Relaxed crystal structures

LaAg3Al2 (P6/mmm), relaxed in r2SCAN:
{"group": "P6/mmm", "cell": {"a": 5.738, "c": 4.253}, "sites": [["La", "1a", 0, 0, 0], ["Ag", "3g", 0.5, 0, 0.5], ["Al", "2c", "1/3", "2/3", 0]]}

LaIr3Al2 (P6/mmm), relaxed in r2SCAN:
{"group": "P6/mmm", "cell": {"a": 5.637, "c": 3.823}, "sites": [["La", "1a", 0, 0, 0], ["Al", "2c", "1/3", "2/3", 0], ["Ir", "3g", 0.5, 0, 0.5]]}

SrIr3Al2 (P6/mmm), relaxed in r2SCAN:
{"group": "P6/mmm", "cell": {"a": 5.648, "c": 3.826}, "sites": [["Sr", "1a", 0, 0, 0], ["Al", "2c", "1/3", "2/3", 0], ["Ir", "3g", 0.5, 0, 0.5]]}

LaOs3Al2 (P6/mmm), relaxed in PBE:
{"group": "P6/mmm", "cell": {"a": 5.494, "c": 4.105}, "sites": [["La", "1a", 0, 0, 0], ["Al", "2c", "1/3", "2/3", 0], ["Os", "3g", 0.5, 0, 0.5]]}

ThOs3Al2 (P6/mmm), relaxed in PBE:
{"group": "P6/mmm", "cell": {"a": 5.511, "c": 4.027}, "sites": [["Th", "1a", 0, 0, 0], ["Al", "2c", "1/3", "2/3", 0], ["Os", "3g", 0.5, 0, 0.5]]}

ThOs3Al2 (P6/mmm), relaxed in r2SCAN:
{"group": "P6/mmm", "cell": {"a": 5.491, "c": 4.014}, "sites": [["Th", "1a", 0, 0, 0], ["Al", "2c", "1/3", "2/3", 0], ["Os", "3g", 0.5, 0, 0.5]]}

LaRh3Al2 (P6/mmm), relaxed in PBE:
{"group": "P6/mmm", "cell": {"a": 5.701, "c": 3.78}, "sites": [["La", "1a", 0, 0, 0], ["Al", "2c", "1/3", "2/3", 0], ["Rh", "3g", 0.5, 0, 0.5]]}

LaRh3Al2 (P6/mmm), relaxed in r2SCAN:
{"group": "P6/mmm", "cell": {"a": 5.691, "c": 3.727}, "sites": [["La", "1a", 0, 0, 0], ["Al", "2c", "1/3", "2/3", 0], ["Rh", "3g", 0.5, 0, 0.5]]}

AcIr3Al2 (P6/mmm), relaxed in r2SCAN:
{"group": "P6/mmm", "cell": {"a": 5.73, "c": 3.807}, "sites": [["Ac", "1a", 0, 0, 0], ["Al", "2c", "1/3", "2/3", 0], ["Ir", "3g", 0.5, 0, 0.5]]}

ThIr3Al2 (P6/mmm), relaxed in PBE:
{"group": "P6/mmm", "cell": {"a": 5.608, "c": 3.861}, "sites": [["Th", "1a", 0, 0, 0], ["Al", "2c", "1/3", "2/3", 0], ["Ir", "3g", 0.5, 0, 0.5]]}

SrAl5 (P6/mmm), relaxed in PBE:
{"group": "P6/mmm", "cell": {"a": 5.773, "c": 4.372}, "sites": [["Sr", "1a", 0, 0, 0], ["Al", "2c", "1/3", "2/3", 0], ["Al", "3g", 0.5, 0, 0.5]]}

BaAl5 (P6/mmm), relaxed in r2SCAN:
{"group": "P6/mmm", "cell": {"a": 5.914, "c": 4.313}, "sites": [["Ba", "1a", 0, 0, 0], ["Al", "2c", "1/3", "2/3", 0], ["Al", "3g", 0.5, 0, 0.5]]}
